Relaxed crystal structures

Sr2Bi2O5 (P21/m), relaxed in r2SCAN:
{"group": "P2_1/m", "cell": {"a": 7.433, "b": 6.186, "c": 7.666, "beta": 104.49}, "sites": [["Sr", "2e", 0.1058, 0.25, 0.1495], ["Sr", "2e", 0.1325, 0.25, 0.6579], ["Bi", "2e", 0.617, 0.25, 0.0364], ["Bi", "2e", 0.6333, 0.25, 0.5256], ["O", "2e", 0.5162, 0.25, 0.7518], ["O", "4f", 0.1719, 0.5106, 0.4091], ["O", "4f", 0.1865, 0.5106, 0.9276]]}

Cs2SrGeO4 (I-4), relaxed in r2SCAN:
{"group": "I-4", "cell": {"a": 6.394, "c": 8.475}, "sites": [["Ge", "2a", 0, 0, 0], ["Sr", "2c", 0, 0.5, 0.25], ["Cs", "2b", 0, 0, 0.5], ["Cs", "2d", 0, 0.5, 0.75], ["O", "8g", 0.1167, 0.1989, 0.1155]]}

Cs2SrGeO4 (P21/m), relaxed in r2SCAN:
{"group": "P2_1/m", "cell": {"a": 6.277, "b": 6.338, "c": 8.422, "beta": 93.2}, "sites": [["Cs", "2e", 0.1528, 0.25, 0.2131], ["Cs", "2e", 0.6999, 0.25, 0.4922], ["Sr", "2e", 0.6478, 0.25, 0.9746], ["Ge", "2e", 0.2124, 0.25, 0.7523], ["O", "2e", 0.2028, 0.25, 0.5456], ["O", "2e", 0.9564, 0.25, 0.8291], ["O", "4f", 0.3619, 0.0303, 0.8327]]}

Cs2SrGeO4 (P21/c), relaxed in r2SCAN:
{"group": "P2_1/c", "cell": {"a": 8.634, "b": 6.133, "c": 12.248, "beta": 92.52}, "sites": [["Cs", "4e", 0.0032, 0.2033, 0.1459], ["Cs", "4e", 0.2671, 0.1688, 0.4217], ["Sr", "4e", 0.4965, 0.6444, 0.3453], ["Ge", "4e", 0.2646, 0.7189, 0.1299], ["O", "4e", 0.0666, 0.7016, 0.0985], ["O", "4e", 0.3085, 0.6018, 0.7409], ["O", "4e", 0.3413, 0.0364, 0.6776], ["O", "4e", 0.3713, 0.6749, 0.5209]]}

RbSrBiO3 (P213), relaxed in r2SCAN:
{"group": "P2_13", "cell": {"a": 8.133}, "sites": [["Rb", "4a", 0.0914, 0.0914, 0.0914], ["Sr", "4a", 0.8482, 0.8482, 0.8482], ["Bi", "4a", 0.5035, 0.5035, 0.5035], ["O", "12b", 0.4475, 0.2662, 0.5725]]}

Cs2SrSnO3 (P21/m), relaxed in r2SCAN:
{"group": "P2_1/m", "cell": {"a": 6.662, "b": 6.574, "c": 8.117, "beta": 95.13}, "sites": [["Cs", "2e", 0.1084, 0.25, 0.1571], ["Cs", "2e", 0.6638, 0.25, 0.4614], ["Sr", "2e", 0.6102, 0.25, 0.9587], ["Sn", "2e", 0.1691, 0.25, 0.708], ["O", "2e", 0.9021, 0.25, 0.8097], ["O", "4f", 0.3238, 0.0237, 0.8411]]}

CsSrAsO3 (P213), relaxed in r2SCAN:
{"group": "P2_13", "cell": {"a": 8.145}, "sites": [["Cs", "4a", 0.1229, 0.1229, 0.1229], ["Sr", "4a", 0.8569, 0.8569, 0.8569], ["As", "4a", 0.4742, 0.4742, 0.4742], ["O", "12b", 0.4302, 0.2746, 0.5477]]}

CsSrAsO3 (P3), relaxed in r2SCAN:
{"group": "P3", "cell": {"a": 6.143, "c": 7.712}, "sites": [["Cs", "1a", 0, 0, 0], ["Cs", "1b", "1/3", "2/3", 0.3059], ["Sr", "1a", 0, 0, 0.4999], ["Sr", "1c", "2/3", "1/3", 0.6049], ["As", "1b", "1/3", "2/3", 0.7802], ["As", "1c", "2/3", "1/3", 0.2092], ["O", "3d", 0.093, 0.3906, 0.6792], ["O", "3d", 0.3782, 0.1987, 0.3215]]}

Cs4Sr4(AsO3)3(BO3) (R3), relaxed in r2SCAN:
{"group": "R3", "cell": {"a": 11.437, "c": 13.928}, "sites": [["Cs", "3a", 0, 0, 0.126], ["Cs", "9b", 0.0979, 0.6677, 0.2824], ["Sr", "3a", 0, 0, 0.8615], ["Sr", "9b", 0.26, 0.0267, 0.3851], ["B", "3a", 0, 0, 0.4156], ["As", "9b", 0.5144, 0.5309, 0.5081], ["O", "9b", 0.0132, 0.8856, 0.415], ["O", "9b", 0.4488, 0.5574, 0.6155], ["O", "9b", 0.1392, 0.4808, 0.433], ["O", "9b", 0.3969, 0.0842, 0.5385]]}

CsSrAsO3 (P21/c), relaxed in r2SCAN:
{"group": "P2_1/c", "cell": {"a": 8.108, "b": 6.203, "c": 10.597, "beta": 104.38}, "sites": [["Cs", "4e", 0.1239, 0.2324, 0.3412], ["Sr", "4e", 0.509, 0.6861, 0.3418], ["As", "4e", 0.2751, 0.732, 0.064], ["O", "4e", 0.2613, 0.5797, 0.686], ["O", "4e", 0.2886, 0.0091, 0.6535], ["O", "4e", 0.4938, 0.7214, 0.5727]]}

Cs4BaSr3As4O12 (R3), relaxed in r2SCAN:
{"group": "R3", "cell": {"a": 11.733, "c": 13.972}, "sites": [["Cs", "3a", 0, 0, 0.125], ["Cs", "9b", 0.0851, 0.6776, 0.2903], ["Ba", "3a", 0, 0, 0.8527], ["Sr", "9b", 0.26, 0.0267, 0.3804], ["As", "3a", 0, 0, 0.476], ["As", "9b", 0.5225, 0.5303, 0.5032], ["O", "9b", 0.0141, 0.8729, 0.4188], ["O", "9b", 0.4592, 0.5573, 0.6104], ["O", "9b", 0.125, 0.472, 0.4266], ["O", "9b", 0.4005, 0.0914, 0.5333]]}

Cs4BaSr3As4O12 (P3), relaxed in r2SCAN:
{"group": "P3", "cell": {"a": 6.175, "c": 15.398}, "sites": [["Cs", "1a", 0, 0, 0], ["Cs", "1a", 0, 0, 0.5016], ["Cs", "1b", "1/3", "2/3", 0.1542], ["Cs", "1b", "1/3", "2/3", 0.6546], ["Sr", "1a", 0, 0, 0.2475], ["Sr", "1a", 0, 0, 0.7505], ["Ba", "1c", "2/3", "1/3", 0.3141], ["Sr", "1c", "2/3", "1/3", 0.804], ["As", "1b", "1/3", "2/3", 0.3932], ["As", "1b", "1/3", "2/3", 0.8903], ["As", "1c", "2/3", "1/3", 0.1042], ["As", "1c", "2/3", "1/3", 0.6059], ["O", "3d", 0.1292, 0.3782, 0.3421], ["O", "3d", 0.0938, 0.3917, 0.8397], ["O", "3d", 0.3785, 0.1947, 0.1597], ["O", "3d", 0.3795, 0.2, 0.6618]]}

Cs4BaSr3As4O12 (P1), relaxed in r2SCAN:
{"group": "P1", "cell": {"a": 8.118, "b": 6.207, "c": 10.797, "alpha": 91.14, "beta": 103.82, "gamma": 89.94}, "sites": [["Cs", "1a", 0.1239, 0.2324, 0.3412], ["Cs", "1a", 0.8751, 0.7281, 0.1583], ["Cs", "1a", 0.8808, 0.7589, 0.6692], ["Cs", "1a", 0.1275, 0.2621, 0.8506], ["Ba", "1a", 0.5044, 0.7122, 0.3529], ["Sr", "1a", 0.4938, 0.1934, 0.1587], ["Sr", "1a", 0.4932, 0.3013, 0.6633], ["Sr", "1a", 0.5112, 0.8085, 0.8475], ["As", "1a", 0.2767, 0.7333, 0.0633], ["As", "1a", 0.73, 0.2352, 0.4352], ["As", "1a", 0.7249, 0.266, 0.9371], ["As", "1a", 0.2793, 0.7559, 0.5784], ["O", "1a", 0.2574, 0.5671, 0.6929], ["O", "1a", 0.7367, 0.0748, 0.8162], ["O", "1a", 0.7328, 0.4277, 0.3176], ["O", "1a", 0.253, 0.9328, 0.1767], ["O", "1a", 0.2889, -0.0016, 0.6662], ["O", "1a", 0.7119, 0.5037, 0.8498], ["O", "1a", 0.7339, 1.0022, 0.3411], ["O", "1a", 0.2877, 0.4968, 0.1528], ["O", "1a", 0.4999, 0.7088, 0.5947], ["O", "1a", 0.5076, 0.2212, 0.932], ["O", "1a", 0.5095, 0.246, 0.4319], ["O", "1a", 0.495, 0.7843, 0.0741]]}
